Relaxed surfaces of RbTiO4H3 (R-3)

Miller indices refer to the conventional cell with roughly a = 6.5 Å, c = 21.3 Å. A slab's termination, or an adsorbate's site, needn't be the most stable one. Unless it was free, the lattice is the bulk crystal's, which may come from another functional.

A (0001) slab (12 H, 16 O, 4 Rb and 4 Ti atoms), relaxed in r2SCAN:
36
Lattice="6.368 0 0 -3.184 5.5148 0 0 0 29.1666" pbc="T T F"
Rb 0 0 8.211
O -1.247 2.468 8.864
O 1.67 3.201 8.864
O -0.423 5.361 8.864
H 2.895 0.593 9.497
H 4.407 2.211 9.497
H 2.25 2.711 9.497
Ti 0 3.677 9.514
O 3.184 1.838 10.64
O 0 3.677 11.234
H 0.952 2.808 12.312
H -1.228 3.286 12.312
H 0.276 4.935 12.312
Ti 3.184 1.838 12.361
O 3.562 0.129 12.996
O 1.515 2.366 12.996
O 4.475 3.02 12.996
Rb 0 0 13.957
Rb 0 3.677 15.21
O 1.893 0.657 16.17
O 4.853 1.311 16.17
O 2.806 3.547 16.17
Ti 3.184 1.838 16.806
H 1.228 0.39 16.855
H 5.416 0.868 16.855
H 2.908 4.256 16.855
O 0 0 17.932
O 3.184 1.838 18.527
Ti 0 0 19.652
H 4.118 0.965 19.67
H 1.961 1.466 19.67
H 3.473 3.084 19.67
O 4.698 0.476 20.303
O 1.247 1.209 20.303
O 3.607 3.83 20.303
Rb 0 3.677 20.956

A (10-11) slab (12 H, 16 O, 4 Rb and 4 Ti atoms), relaxed in r2SCAN:
36
Lattice="6.368 0 0 -3.184 7.5245 0 0 0 27.0475" pbc="T T F"
H 3.008 4.938 7.787
O 2.981 4.385 8.572
Rb 0.155 3.343 9.192
O 3.237 6.972 9.905
H 5.305 0.693 10.165
Ti 3.232 5.311 10.21
H 1.082 0.701 10.392
O 4.734 1.47 10.386
O 1.622 1.482 10.673
O -1.52 4.829 11.015
O 1.813 4.866 11.343
H -0.956 5.603 11.259
Ti 3.264 1.035 11.431
H 1.205 5.63 11.512
O 0.086 6.874 11.769
Rb 0.008 2.841 12.868
O 3.434 2.014 13.008
H -0.149 6.045 13.212
H 3.333 1.479 13.835
O -0.25 5.511 14.04
Rb 3.176 4.683 14.179
O 3.098 0.651 15.279
H 1.979 1.894 15.536
Ti -0.08 6.49 15.616
O 1.371 2.658 15.704
H 4.14 1.922 15.789
O 4.704 2.696 16.032
O 1.562 6.042 16.375
O -1.55 6.054 16.662
H 2.102 6.823 16.656
Ti -0.048 2.213 16.838
H -2.121 6.831 16.883
O -0.053 0.552 17.143
Rb 3.029 4.181 17.856
O 0.203 3.139 18.476
H 0.176 2.586 19.26

A (10-14) slab (18 H, 24 O, 6 Rb and 6 Ti atoms), relaxed in r2SCAN with the first 18 atoms held:
54
Lattice="6.368 0 0 0 10.3589 0 0 0 26.9405" pbc="T T F"
O 4.517 9.709 11.834
H 6.128 5.058 12.1
H 5.159 9.021 12.138
O 1.528 10.107 12.229
H 0.968 9.316 12.431
O 0 7.929 12.641
O 6.044 5.057 13.085
Ti 3.184 10.083 13.081
Rb 0 2.103 13.294
Rb 3.184 4.342 13.647
O 3.508 1.387 13.855
Ti 0 6.721 13.859
O 3.184 8.874 14.299
H 2.216 7.487 14.51
O 1.656 6.696 14.711
H 3.424 1.386 14.841
H 4.393 7.782 14.803
O 5.035 7.094 15.106
H 3.067 1.121 8.04
O 1.575 6.051 8.199
H 2.151 5.259 8.26
H 4.28 5.353 8.347
O 4.838 6.158 8.32
O 3.227 3.924 8.707
O 3.075 1.002 8.996
Ti 0.069 6.178 9.239
Rb 3.204 8.231 9.411
Rb 0.061 0.54 9.909
Ti 3.225 2.72 9.869
O 0.198 7.914 9.961
O 0.056 4.96 10.467
H 5.385 3.589 10.636
O 4.826 2.798 10.838
H 1.181 3.718 10.791
H 0.145 7.907 10.946
O 1.77 2.956 11.027
O 1.414 3.488 15.914
H 3.039 8.896 15.994
H 2.003 2.726 16.15
O 4.725 3.647 16.103
H 4.167 2.855 16.304
O 3.128 1.484 16.474
Rb 3.123 5.904 17.031
O 2.986 8.889 16.979
Ti 6.327 3.724 17.071
Rb 6.348 8.572 17.529
Ti 3.115 0.267 17.702
O 0.109 5.442 17.945
O 6.325 2.521 18.234
O 4.714 0.286 18.621
H 5.272 1.091 18.593
O 1.609 0.393 18.742
H 1.033 1.185 18.68
H 0.117 5.324 18.9
